Relaxed structures from a DFT study of As on N's site at the I1 stacking fault on (0001) in GaN (P63mc)

They can include metastable forms and reference structures, such as a clean host or a free molecule. Learned potentials proposed many of the starting structures, and made any amorphous part.

A guest at one site (AsGa108N107), relaxed in r2SCAN:
216
Lattice="9.551 -5.5143 0 0 11.0286 0 -1.5918 0.9191 23.3344" pbc="T T T"
Ga 7.96 -2.759 -0.001
Ga 1.592 2.756 -0.002
Ga 0.001 5.514 -0.001
N 4.775 -2.757 1.945
N 7.959 -2.759 1.948
N -0.001 -0.001 1.947
N 3.184 0 1.946
N 6.366 0 1.943
N 1.592 2.756 1.948
N 4.776 2.756 1.946
N 7.959 2.756 1.945
N 0.001 5.515 1.948
N 3.183 5.514 1.947
N 6.367 5.514 1.944
N 1.592 8.271 1.944
Ga 4.777 -0.92 2.581
Ga 7.957 -0.918 2.578
Ga 0 1.837 2.584
Ga 3.184 1.837 2.583
Ga 6.369 1.836 2.581
Ga 1.592 4.595 2.584
Ga 4.777 4.595 2.578
Ga 7.957 4.594 2.581
Ga 0 7.354 2.582
Ga 3.183 7.354 2.581
Ga 6.365 7.351 2.582
Ga 1.592 10.107 2.578
N 4.78 -0.922 4.529
N 7.955 -0.917 4.524
N -0.002 1.836 4.535
N 3.186 1.836 4.535
N 6.372 1.835 4.529
N 1.592 4.597 4.535
N 4.78 4.597 4.524
N 7.955 4.592 4.529
N 6.363 7.349 4.53
N 0 7.357 4.53
N 3.184 7.357 4.529
N 1.592 10.104 4.524
Ga 4.775 -2.758 5.174
Ga 7.95 -2.753 5.157
Ga 3.184 -0.011 5.158
Ga 6.366 0 5.173
Ga 1.592 2.757 5.166
Ga 4.784 2.761 5.158
Ga 7.959 2.757 5.174
Ga -0.009 5.519 5.157
Ga 3.192 5.519 5.157
Ga 6.368 5.514 5.173
Ga 1.592 8.27 5.173
Ga -0.001 11.018 5.157
N 4.775 -2.758 7.124
N 7.941 -2.749 7.102
N 3.185 -0.021 7.102
N 6.365 0.001 7.125
N 1.592 2.757 7.125
N 4.794 2.766 7.102
N 7.959 2.757 7.124
N -0.017 5.525 7.102
N 3.201 5.525 7.102
N 6.369 5.515 7.124
N 1.592 8.269 7.124
N -0.001 11.008 7.102
Ga -0.034 1.818 7.7
Ga 3.218 1.818 7.7
Ga 1.592 4.634 7.7
Ga 4.778 -0.922 7.766
Ga 7.957 -0.919 7.763
Ga 6.371 1.837 7.766
Ga 4.777 4.596 7.763
Ga 7.957 4.592 7.766
Ga -0.001 7.355 7.766
Ga 3.185 7.355 7.766
Ga 6.364 7.351 7.766
Ga 1.592 10.107 7.763
N -0.051 1.808 9.634
N 3.235 1.808 9.635
N 1.592 4.654 9.634
N 1.592 -0.918 9.721
N 4.779 -0.922 9.718
N 7.961 -0.92 9.721
N 6.371 1.835 9.718
N 4.774 4.594 9.721
N 7.955 4.592 9.718
N 6.363 7.35 9.717
N 0 7.357 9.717
N 3.184 7.357 9.718
Ga 1.592 2.757 10.024
Ga 4.775 -2.758 10.354
Ga 7.956 -2.758 10.359
Ga 3.186 -0.003 10.359
Ga 6.366 0 10.364
Ga 4.779 2.756 10.359
Ga 7.959 2.757 10.354
Ga -0.002 5.517 10.359
Ga 3.185 5.517 10.359
Ga 6.368 5.514 10.364
Ga 1.592 8.27 10.364
Ga -0.002 11.025 10.359
N 4.775 -2.758 12.307
N 7.868 -2.753 12.322
N 3.225 -0.081 12.322
N 6.352 0.008 12.324
As 1.592 2.757 12.283
N 4.866 2.761 12.322
N 7.959 2.757 12.307
N 6.382 5.522 12.324
N -0.049 5.59 12.322
N 3.233 5.59 12.322
N 1.592 8.254 12.324
N -0.042 10.947 12.322
Ga 7.971 -4.589 12.975
Ga 6.312 -1.822 12.97
Ga 4.763 0.925 12.975
Ga 7.917 0.957 12.97
Ga 6.422 3.693 12.97
Ga 1.592 6.419 12.975
Ga 4.818 6.472 12.97
Ga -0.013 9.134 12.97
Ga 3.196 9.134 12.97
Ga 1.592 0.643 13.06
Ga -0.238 3.813 13.06
Ga 3.422 3.813 13.06
N 7.964 -4.593 14.932
N 6.356 -1.834 14.928
N 4.77 0.921 14.932
N 7.949 0.926 14.928
N 6.379 3.68 14.928
N 1.592 6.427 14.932
N 4.785 6.44 14.928
N -0.002 9.178 14.928
N 3.185 9.178 14.928
N 1.592 0.862 14.991
N -0.049 3.704 14.991
N 3.232 3.704 14.991
Ga 1.592 2.757 15.519
Ga 4.775 -2.758 15.579
Ga 7.934 -2.763 15.597
Ga 3.201 -0.02 15.597
Ga 6.364 0.001 15.57
Ga 4.8 2.751 15.597
Ga 7.959 2.757 15.579
Ga -0.008 5.538 15.597
Ga 3.192 5.538 15.597
Ga 6.37 5.515 15.57
Ga 1.592 8.268 15.57
Ga -0.017 11.009 15.597
N 4.775 -2.758 17.527
N 7.95 -2.763 17.54
N 3.193 -0.006 17.54
N 6.369 -0.001 17.523
N 1.592 2.757 17.492
N 4.785 2.752 17.54
N 7.959 2.757 17.527
N -0.001 5.524 17.54
N 3.184 5.525 17.54
N 6.366 5.513 17.523
N 1.592 8.273 17.523
N -0.009 11.022 17.54
Ga 1.592 0.922 18.148
Ga 0.003 3.674 18.148
Ga 3.18 3.674 18.148
Ga 6.364 -1.836 18.169
Ga 4.781 0.915 18.172
Ga 7.955 0.92 18.169
Ga 6.371 3.678 18.169
Ga 1.592 6.439 18.172
Ga 4.779 6.435 18.169
Ga 7.954 6.43 18.172
Ga 0 9.186 18.169
Ga 3.183 9.186 18.169
N 6.366 -1.837 20.116
N 1.591 0.92 20.102
N 4.777 0.918 20.118
N 7.957 0.919 20.116
N 0.001 3.675 20.103
N 3.182 3.675 20.102
N 6.369 3.677 20.116
N 1.591 6.434 20.118
N 4.777 6.433 20.116
N 7.958 6.432 20.118
N 0 9.188 20.116
N 3.183 9.188 20.116
Ga 7.961 -2.756 20.746
Ga 0.002 0 20.745
Ga 3.181 0 20.745
Ga 1.591 2.757 20.742
Ga 4.773 2.758 20.745
Ga -0.001 5.511 20.746
Ga 3.184 5.511 20.745
Ga 4.775 -2.757 20.752
Ga 6.367 0 20.754
Ga 7.959 2.756 20.752
Ga 6.368 5.514 20.753
Ga 1.592 8.27 20.753
N 4.776 -2.757 22.699
N 7.96 -2.757 22.696
N 0.001 0 22.695
N 3.182 0 22.694
N 6.368 -0.001 22.701
N 1.591 2.757 22.693
N 4.774 2.758 22.694
N 7.959 2.756 22.699
N 0 5.513 22.696
N 3.183 5.513 22.695
N 6.367 5.514 22.7
N 1.592 8.271 22.7
Ga 3.183 -1.838 23.332
Ga -1.591 0.919 23.332
Ga 1.592 0.919 23.331
Ga 4.774 0.919 23.329
Ga 3.183 3.675 23.331
Ga 6.366 3.675 23.332
Ga 1.591 6.432 23.332
Ga 4.775 6.433 23.331
Ga 0 9.191 23.331

A guest at one site (AsGa108N107), relaxed in r2SCAN:
216
Lattice="9.551 -5.5143 0 0 11.0286 0 -1.5918 0.9191 23.3344" pbc="T T T"
N 7.954 -2.754 1.937
N 3.183 -0.004 1.94
N 6.371 -0.002 1.931
N 1.589 2.759 1.941
N 4.778 2.758 1.94
N 7.963 2.76 1.937
N -0.005 5.517 1.937
N 3.183 5.519 1.931
N 6.372 5.517 1.937
N 1.592 8.266 1.937
N 4.775 8.266 1.937
N -0.004 11.026 1.931
Ga 6.367 -3.676 2.581
Ga 4.783 -0.925 2.565
Ga 7.958 -0.919 2.581
Ga -0.009 1.834 2.565
Ga 3.183 1.838 2.569
Ga 6.376 1.834 2.565
Ga 1.591 4.605 2.565
Ga 4.776 4.605 2.565
Ga 7.959 4.595 2.581
Ga 0 7.352 2.581
Ga 3.183 7.352 2.581
Ga 1.583 10.104 2.565
N 6.367 -3.676 4.531
N 4.791 -0.931 4.509
N 7.958 -0.919 4.533
N -0.019 1.83 4.509
N 3.183 1.838 4.525
N 6.385 1.83 4.509
N 1.589 4.615 4.509
N 4.777 4.615 4.509
N 7.96 4.596 4.533
N 0 7.352 4.531
N 3.183 7.351 4.533
N 1.575 10.098 4.509
Ga 3.183 -0.036 5.105
Ga 1.56 2.775 5.105
Ga 4.806 2.775 5.105
Ga 7.954 -2.756 5.172
Ga 0.002 0.001 5.173
Ga 6.365 0.001 5.173
Ga 7.963 2.759 5.172
Ga -0.004 5.517 5.172
Ga 3.183 5.512 5.173
Ga 6.37 5.517 5.172
Ga 1.591 8.267 5.172
Ga 4.776 8.267 5.172
N 3.183 -0.054 7.036
N 1.544 2.784 7.036
N 4.822 2.784 7.036
N 7.952 -2.751 7.123
N 0.012 0.007 7.133
N 6.354 0.007 7.133
N 7.966 2.763 7.123
N -0.009 5.517 7.123
N 3.183 5.5 7.133
N 6.376 5.517 7.123
N 1.593 8.262 7.123
N 4.773 8.262 7.123
Ga 3.183 1.838 7.452
Ga 6.367 -3.676 7.764
Ga 4.764 -0.927 7.767
Ga 7.949 -0.914 7.768
Ga -0.002 1.851 7.767
Ga 6.368 1.851 7.767
Ga 1.579 4.589 7.767
Ga 4.787 4.59 7.767
Ga 7.968 4.6 7.768
Ga 3.183 7.341 7.768
Ga 0 7.352 7.764
Ga 1.602 10.102 7.767
N 6.367 -3.676 9.717
N 4.807 -1.004 9.728
N 7.937 -0.907 9.725
As 3.183 1.838 9.718
N -0.09 1.853 9.728
N 6.456 1.853 9.728
N 7.98 4.607 9.725
N 1.534 4.665 9.728
N 4.833 4.665 9.728
N 3.183 7.327 9.725
N 0 7.352 9.717
N 1.56 10.024 9.728
Ga 7.902 -2.733 10.373
Ga 0.018 0.011 10.364
Ga 6.348 0.011 10.364
Ga 8.015 2.782 10.373
Ga 3.183 5.492 10.364
Ga -0.05 5.55 10.373
Ga 6.417 5.55 10.373
Ga 1.585 8.21 10.373
Ga 4.782 8.21 10.373
Ga 3.183 -0.277 10.482
Ga 1.352 2.895 10.482
Ga 5.015 2.895 10.482
N 7.943 -2.744 12.333
N 0.008 0.005 12.323
N 6.358 0.005 12.323
N 7.974 2.77 12.333
N -0.02 5.521 12.333
N 3.183 5.504 12.323
N 6.386 5.521 12.333
N 1.595 8.251 12.333
N 4.771 8.251 12.333
N 3.183 -0.06 12.412
N 1.54 2.787 12.412
N 4.827 2.787 12.412
Ga 7.97 -4.582 12.974
Ga 6.349 -1.835 12.974
Ga 1.591 0.919 12.98
Ga 4.775 0.919 12.98
Ga 7.947 0.932 12.974
Ga -0.046 3.702 13.026
Ga 3.183 3.676 12.98
Ga 6.412 3.702 13.026
Ga 1.585 6.416 12.974
Ga 4.781 6.416 12.974
Ga 3.183 9.138 13.026
Ga 0.017 9.194 12.974
N 7.964 -4.59 14.927
N 6.36 -1.837 14.927
N 1.592 0.919 14.932
N 4.774 0.919 14.932
N 7.954 0.924 14.927
N 3.183 3.675 14.932
N 1.589 6.426 14.927
N 4.777 6.426 14.927
N 0.007 9.192 14.927
N -0.017 3.685 14.961
N 6.383 3.686 14.961
N 3.183 9.171 14.961
Ga 7.948 -2.756 15.577
Ga 0.002 0.001 15.568
Ga 3.183 -0.004 15.565
Ga 6.364 0.001 15.568
Ga 1.588 2.759 15.565
Ga 4.778 2.759 15.565
Ga 7.969 2.758 15.577
Ga -0.007 5.523 15.577
Ga 3.183 5.511 15.568
Ga 6.373 5.523 15.577
Ga 1.587 8.261 15.577
Ga 4.779 8.261 15.577
N 7.955 -2.758 17.524
N -0.001 0 17.518
N 3.183 -0.001 17.516
N 6.367 0 17.518
N 1.59 2.758 17.517
N 4.776 2.758 17.516
N 7.962 2.756 17.523
N -0.002 5.517 17.524
N 3.183 5.515 17.518
N 6.368 5.518 17.523
N 1.589 8.268 17.523
N 4.778 8.268 17.523
Ga 7.96 -4.595 18.159
Ga 3.183 -1.839 18.152
Ga 6.366 -1.837 18.158
Ga 1.592 0.919 18.152
Ga 4.774 0.919 18.152
Ga 7.957 0.919 18.158
Ga -0.001 3.676 18.153
Ga 3.183 3.675 18.152
Ga 6.367 3.676 18.152
Ga 1.592 6.431 18.159
Ga 4.774 6.432 18.158
Ga 0 9.191 18.158
N 7.96 -4.595 20.106
N 3.183 -1.838 20.101
N 6.367 -1.838 20.105
N 1.591 0.919 20.102
N 4.775 0.919 20.101
N 7.958 0.919 20.105
N -0.001 3.676 20.103
N 3.183 3.676 20.102
N 6.367 3.676 20.101
N 1.592 6.432 20.106
N 4.774 6.432 20.105
N 0 9.191 20.105
Ga 4.774 -2.757 20.739
Ga 7.959 -2.756 20.74
Ga 0.001 0 20.741
Ga 3.183 -0.001 20.738
Ga 6.366 0 20.738
Ga 1.591 2.757 20.739
Ga 4.775 2.757 20.738
Ga 7.958 2.758 20.739
Ga -0.001 5.514 20.74
Ga 3.184 5.513 20.741
Ga 6.367 5.513 20.738
Ga 1.592 8.272 20.738
N 4.775 -2.757 22.686
N 7.958 -2.756 22.689
N 0 -0.001 22.689
N 3.183 -0.001 22.687
N 6.367 0 22.685
N 1.591 2.757 22.689
N 4.776 2.758 22.687
N 7.959 2.757 22.686
N -0.002 5.514 22.689
N 3.184 5.514 22.689
N 6.366 5.514 22.685
N 1.592 8.272 22.685
Ga 6.365 -1.837 23.323
Ga 1.592 0.918 23.324
Ga 4.776 0.918 23.319
Ga 7.956 0.92 23.323
Ga -0.001 3.676 23.324
Ga 3.184 3.676 23.324
Ga 6.369 3.677 23.323
Ga 1.591 6.435 23.32
Ga 4.777 6.434 23.323
Ga 7.957 6.432 23.32
Ga 0 9.188 23.323
Ga 3.183 9.188 23.323

A guest at one site (AsGa108N107), relaxed in r2SCAN:
216
Lattice="9.551 -5.5143 0 0 11.0286 0 -1.5918 0.9191 23.3344" pbc="T T T"
Ga 4.777 -2.756 0.003
Ga 7.961 -2.758 0.012
Ga 3.185 -0.001 0.001
Ga 6.367 -0.003 0.003
Ga 1.595 2.756 0.004
Ga 4.774 2.756 0.003
Ga 7.96 2.756 0.012
Ga 0.001 5.513 0.01
Ga 3.185 5.514 0.012
Ga 6.368 5.513 0.01
Ga 1.592 8.273 0.003
Ga 0.002 11.026 0.004
N 4.777 -2.757 1.952
N 7.96 -2.758 1.958
N 0.001 -0.002 1.954
N 3.185 -0.001 1.951
N 6.368 -0.002 1.952
N 1.594 2.757 1.954
N 4.776 2.756 1.952
N 7.96 2.757 1.958
N 0.001 5.514 1.956
N 3.185 5.513 1.958
N 6.369 5.513 1.956
N 1.593 8.272 1.952
Ga 6.368 -3.677 2.59
Ga 1.594 -0.92 2.589
Ga 4.777 -0.92 2.589
Ga 7.96 -0.919 2.59
Ga 0.002 1.837 2.59
Ga 3.185 1.837 2.589
Ga 6.367 1.836 2.588
Ga 1.593 4.595 2.592
Ga 4.777 4.593 2.59
Ga 7.96 4.595 2.592
Ga 0.002 7.352 2.59
Ga 3.185 7.353 2.588
N 6.368 -3.677 4.537
N 1.593 -0.921 4.538
N 4.779 -0.921 4.538
N 7.96 -0.919 4.537
N 0 1.838 4.538
N 3.186 1.838 4.538
N 6.368 1.837 4.535
N 1.593 4.597 4.54
N 4.776 4.594 4.537
N 7.958 4.594 4.54
N 0.001 7.352 4.537
N 3.185 7.353 4.535
Ga 7.958 -2.756 5.173
Ga 3.186 -0.001 5.171
Ga 6.371 0.001 5.173
Ga 1.593 2.758 5.171
Ga 4.779 2.758 5.173
Ga 7.959 2.753 5.173
Ga -0.001 5.516 5.174
Ga 3.187 5.516 5.173
Ga 6.365 5.515 5.174
Ga 1.593 8.268 5.173
Ga 4.777 8.268 5.173
Ga 0 11.027 5.171
N 7.955 -2.755 7.121
N 3.189 -0.003 7.12
N 6.375 0.001 7.121
N 1.593 2.762 7.12
N 4.781 2.759 7.122
N 7.958 2.75 7.121
N -0.004 5.519 7.121
N 3.189 5.519 7.121
N 6.361 5.516 7.121
N 1.592 8.266 7.122
N 4.778 8.265 7.121
N -0.004 11.026 7.12
Ga 4.788 -0.926 7.744
Ga -0.003 1.84 7.746
Ga 3.188 1.84 7.746
Ga 1.592 4.609 7.744
Ga 7.948 4.588 7.744
Ga 1.592 10.105 7.746
Ga 7.962 -0.919 7.767
Ga 6.366 1.836 7.767
Ga 4.773 4.595 7.767
Ga -0.001 7.355 7.767
Ga 3.185 7.355 7.767
Ga 6.369 7.35 7.767
N 4.803 -0.935 9.685
N 7.968 -0.922 9.72
N -0.002 1.839 9.693
N 3.186 1.839 9.693
N 6.361 1.832 9.72
N 1.592 4.627 9.685
N 4.767 4.593 9.72
N 7.932 4.579 9.685
N 6.374 7.347 9.72
N -0.002 7.361 9.72
N 3.186 7.361 9.72
N 1.592 10.107 9.693
Ga 3.213 -0.017 10.282
Ga 1.592 2.791 10.282
Ga -0.029 11.012 10.282
Ga 4.785 -2.759 10.355
Ga 7.966 -2.761 10.36
Ga 6.373 -0.007 10.355
Ga 4.768 2.753 10.36
Ga 7.95 2.756 10.355
Ga 0.003 5.523 10.355
Ga 3.181 5.523 10.355
Ga 6.361 5.507 10.355
Ga 1.592 8.28 10.36
N 3.229 -0.026 12.215
N 1.592 2.81 12.215
N -0.046 11.002 12.215
N 4.787 -2.758 12.309
N 7.972 -2.764 12.321
N 6.374 -0.009 12.309
N 4.762 2.75 12.321
N 7.948 2.756 12.309
N 0.005 5.525 12.309
N 3.179 5.525 12.309
N 6.361 5.505 12.309
N 1.592 8.286 12.321
Ga 1.592 0.919 12.635
Ga 7.959 0.919 12.949
Ga 4.775 6.433 12.949
Ga 3.196 -1.833 12.953
Ga 6.378 -1.844 12.962
Ga 4.777 0.906 12.953
Ga 0.011 3.684 12.953
Ga 3.173 3.684 12.953
Ga 6.356 3.67 12.962
Ga 1.592 6.446 12.962
Ga 7.958 6.42 12.953
Ga -0.012 9.196 12.953
N 6.388 -1.85 14.919
As 1.592 0.919 14.893
N 4.865 0.906 14.915
N 7.959 0.919 14.9
N 6.346 3.664 14.919
N -0.033 3.76 14.914
N 3.217 3.76 14.914
N 4.775 6.433 14.9
N 7.87 6.42 14.914
N 1.592 6.457 14.919
N -0.056 9.12 14.914
N 3.24 9.12 14.914
Ga 7.979 -2.769 15.56
Ga 6.424 -0.02 15.562
Ga 4.755 2.746 15.56
Ga 7.913 2.718 15.562
Ga 6.311 5.494 15.562
Ga -0.011 5.573 15.562
Ga 3.194 5.573 15.562
Ga 4.821 8.232 15.562
Ga 1.592 8.294 15.56
Ga 3.423 -0.139 15.664
Ga 1.592 3.034 15.663
Ga -0.24 10.89 15.664
N 7.966 -2.761 17.52
N 6.38 -0.005 17.52
N 7.949 2.749 17.52
N 4.769 2.753 17.52
N -0.001 5.527 17.52
N 3.186 5.527 17.52
N 6.356 5.509 17.52
N 1.592 8.279 17.52
N 4.786 8.263 17.52
N 3.232 -0.028 17.59
N 1.592 2.813 17.59
N -0.048 11 17.59
Ga 1.592 0.919 18.119
Ga 6.372 -1.841 18.161
Ga 4.803 0.925 18.191
Ga 7.959 0.919 18.171
Ga -0.018 3.696 18.191
Ga 3.202 3.696 18.191
Ga 6.363 3.673 18.161
Ga 1.592 6.438 18.161
Ga 4.776 6.433 18.171
Ga 7.933 6.439 18.191
Ga -0.008 9.164 18.191
Ga 3.192 9.164 18.191
N 7.95 -4.59 20.133
N 6.367 -1.838 20.114
N 1.592 0.918 20.089
N 4.786 0.924 20.133
N 7.96 0.918 20.119
N -0.009 3.682 20.133
N 3.194 3.682 20.133
N 6.369 3.676 20.114
N 1.592 6.431 20.114
N 4.776 6.433 20.119
N 0 9.179 20.133
N 3.185 9.178 20.133
Ga 0.003 0.001 20.742
Ga 3.182 0.001 20.741
Ga 1.592 2.754 20.742
Ga 4.781 -2.76 20.761
Ga 7.954 -2.755 20.766
Ga 6.372 -0.004 20.761
Ga 4.782 2.76 20.766
Ga 7.955 2.754 20.761
Ga 0.001 5.518 20.761
Ga 3.184 5.519 20.761
Ga 6.364 5.511 20.761
Ga 1.593 8.264 20.766
N 4.779 -2.759 22.708
N 7.959 -2.757 22.711
N 0.002 0 22.696
N 3.184 0 22.695
N 6.37 -0.003 22.708
N 1.593 2.755 22.696
N 4.778 2.757 22.71
N 7.958 2.756 22.708
N 0.002 5.516 22.708
N 3.184 5.516 22.708
N 6.367 5.512 22.708
N 1.593 8.269 22.71

A guest at one site (AsGa108N107), relaxed in r2SCAN:
216
Lattice="9.551 -5.5143 0 0 11.0286 0 -1.5918 0.9191 23.3344" pbc="T T T"
N 4.776 -2.757 1.939
N 7.94 -2.749 1.916
N 3.186 -0.021 1.916
N 6.368 -0.001 1.94
N 1.592 2.757 1.933
N 4.795 2.766 1.916
N 7.959 2.757 1.939
N -0.017 5.527 1.916
N 3.201 5.527 1.916
N 6.367 5.514 1.94
N 1.592 8.272 1.94
N -0.002 11.008 1.916
Ga -0.033 1.819 2.51
Ga 3.217 1.819 2.51
Ga 1.592 4.633 2.51
Ga 1.592 -0.917 2.581
Ga 4.779 -0.922 2.58
Ga 7.961 -0.92 2.581
Ga 6.372 1.836 2.58
Ga 4.774 4.594 2.581
Ga 7.955 4.592 2.58
Ga 0 7.357 2.58
Ga 3.184 7.357 2.58
Ga 6.363 7.35 2.58
N -0.049 1.81 4.44
N 3.233 1.81 4.441
N 1.592 4.652 4.441
N 1.592 -0.906 4.54
N 4.785 -0.921 4.532
N 7.971 -0.926 4.54
N 6.374 1.831 4.532
N 4.764 4.589 4.54
N 7.95 4.593 4.532
N 6.361 7.346 4.532
N 0.003 7.361 4.532
N 3.181 7.361 4.532
Ga 1.592 2.757 4.843
Ga 4.776 -2.757 5.17
Ga 7.958 -2.769 5.174
Ga 3.195 0.005 5.174
Ga 6.377 -0.005 5.18
Ga 4.777 2.745 5.174
Ga 7.959 2.757 5.17
Ga 0.01 5.521 5.174
Ga 3.174 5.521 5.174
Ga 6.358 5.509 5.18
Ga 1.592 8.282 5.18
Ga -0.011 11.034 5.174
N 4.776 -2.757 7.121
N 7.87 -2.77 7.135
N 3.239 -0.071 7.135
N 6.388 -0.012 7.138
N 4.865 2.745 7.135
As 1.592 2.757 7.105
N 7.959 2.757 7.121
N 6.347 5.503 7.138
N -0.034 5.598 7.135
N 3.218 5.598 7.135
N 1.592 8.295 7.138
N -0.055 10.958 7.135
Ga 4.821 -0.958 7.782
Ga 1.592 -0.897 7.781
Ga 7.979 -0.93 7.781
Ga 6.424 1.818 7.782
Ga 4.757 4.584 7.781
Ga 7.914 4.557 7.782
Ga 6.311 7.332 7.782
Ga -0.011 7.411 7.782
Ga 3.194 7.411 7.782
Ga -0.237 1.701 7.882
Ga 3.421 1.701 7.883
Ga 1.592 4.869 7.883
N 1.592 -0.91 9.741
N 4.787 -0.927 9.741
N 7.967 -0.923 9.741
N 6.38 1.833 9.741
N 4.768 4.591 9.741
N 7.949 4.587 9.741
N 6.355 7.347 9.741
N -0.001 7.366 9.741
N 3.186 7.366 9.741
N -0.048 1.81 9.81
N 3.232 1.81 9.81
N 1.592 4.651 9.81
Ga 1.592 2.757 10.337
Ga 4.776 -2.757 10.39
Ga 7.933 -2.753 10.409
Ga 3.193 -0.025 10.409
Ga 6.373 -0.003 10.379
Ga 4.802 2.762 10.409
Ga 7.959 2.757 10.39
Ga -0.017 5.535 10.409
Ga 3.201 5.535 10.409
Ga 6.363 5.511 10.379
Ga 1.592 8.277 10.379
Ga -0.009 11.003 10.409
N 4.776 -2.757 12.341
N 6.366 0.001 12.334
N 1.592 2.757 12.311
N 7.959 2.757 12.341
N 6.369 5.515 12.334
N 1.592 8.269 12.334
N 7.949 -2.752 12.353
N 3.185 -0.011 12.353
N 4.786 2.762 12.353
N -0.009 5.521 12.353
N 3.193 5.521 12.353
N -0.001 11.017 12.353
Ga 7.959 -4.595 12.979
Ga 6.362 -1.832 12.986
Ga 1.592 0.923 12.97
Ga 4.776 0.919 12.979
Ga 7.951 0.921 12.986
Ga 0.003 3.674 12.971
Ga 3.181 3.674 12.97
Ga 6.374 3.682 12.986
Ga 1.592 6.433 12.979
Ga 4.784 6.436 12.986
Ga 0.002 9.182 12.986
Ga 3.182 9.182 12.986
N 7.959 -4.595 14.927
N 6.365 -1.836 14.933
N 1.592 0.921 14.922
N 4.776 0.919 14.927
N 7.956 0.92 14.933
N 0.001 3.675 14.922
N 3.182 3.675 14.922
N 6.37 3.679 14.932
N 1.592 6.433 14.928
N 4.779 6.434 14.932
N 0.001 9.187 14.932
N 3.183 9.187 14.932
Ga 4.776 -2.757 15.568
Ga 7.96 -2.756 15.561
Ga 0.001 0 15.56
Ga 3.182 0 15.56
Ga 6.365 0.001 15.568
Ga 1.592 2.757 15.561
Ga 4.775 2.758 15.56
Ga 7.959 2.757 15.568
Ga -0.001 5.513 15.561
Ga 3.184 5.513 15.56
Ga 6.37 5.516 15.567
Ga 1.592 8.269 15.567
N 4.776 -2.757 17.514
N 7.96 -2.757 17.511
N 0.001 0 17.51
N 3.183 0 17.509
N 6.367 0 17.515
N 1.592 2.757 17.51
N 4.775 2.758 17.509
N 7.959 2.757 17.514
N 0 5.514 17.511
N 3.184 5.514 17.51
N 6.368 5.515 17.514
N 1.592 8.27 17.514
Ga 7.96 -4.595 18.147
Ga 3.183 -1.837 18.147
Ga 6.368 -1.839 18.148
Ga 1.592 0.919 18.146
Ga 4.774 0.92 18.145
Ga 7.96 0.919 18.149
Ga 0 3.676 18.148
Ga 3.184 3.676 18.146
Ga 6.367 3.676 18.147
Ga 1.592 6.432 18.147
Ga 4.775 6.433 18.146
Ga 0 9.191 18.146
N 7.958 -4.596 20.096
N 3.184 -1.838 20.094
N 6.367 -1.839 20.097
N 1.593 0.919 20.095
N 4.774 0.92 20.092
N 7.96 0.92 20.097
N 0 3.676 20.098
N 3.184 3.675 20.095
N 6.367 3.676 20.094
N 1.592 6.434 20.096
N 4.776 6.433 20.093
N 0 9.19 20.093
Ga 7.958 -2.758 20.732
Ga 3.186 -0.001 20.731
Ga 6.365 0.001 20.727
Ga 1.593 2.756 20.732
Ga 4.777 2.756 20.731
Ga 7.959 2.76 20.731
Ga 0 5.515 20.732
Ga 3.185 5.515 20.727
Ga 6.365 5.513 20.731
Ga 1.592 8.274 20.731
Ga 4.773 8.27 20.731
Ga 0 11.027 20.727
N 7.956 -2.759 22.683
N 3.189 -0.003 22.679
N 6.363 0.002 22.673
N 1.595 2.755 22.683
N 4.78 2.754 22.679
N 7.959 2.763 22.679
N 0 5.518 22.683
N 3.188 5.516 22.673
N 6.362 5.512 22.679
N 1.592 8.277 22.679
N 4.771 8.268 22.679
N 0 11.024 22.673
Ga 3.184 -1.838 23.323
Ga 6.358 -1.834 23.306
Ga 1.593 0.909 23.306
Ga 4.776 0.919 23.323
Ga 7.95 0.925 23.306
Ga 0 3.676 23.311
Ga 3.193 3.681 23.306
Ga 6.367 3.676 23.323
Ga 1.601 6.439 23.306
Ga 4.776 6.433 23.323
Ga 7.958 6.423 23.306
Ga 0 9.19 23.323
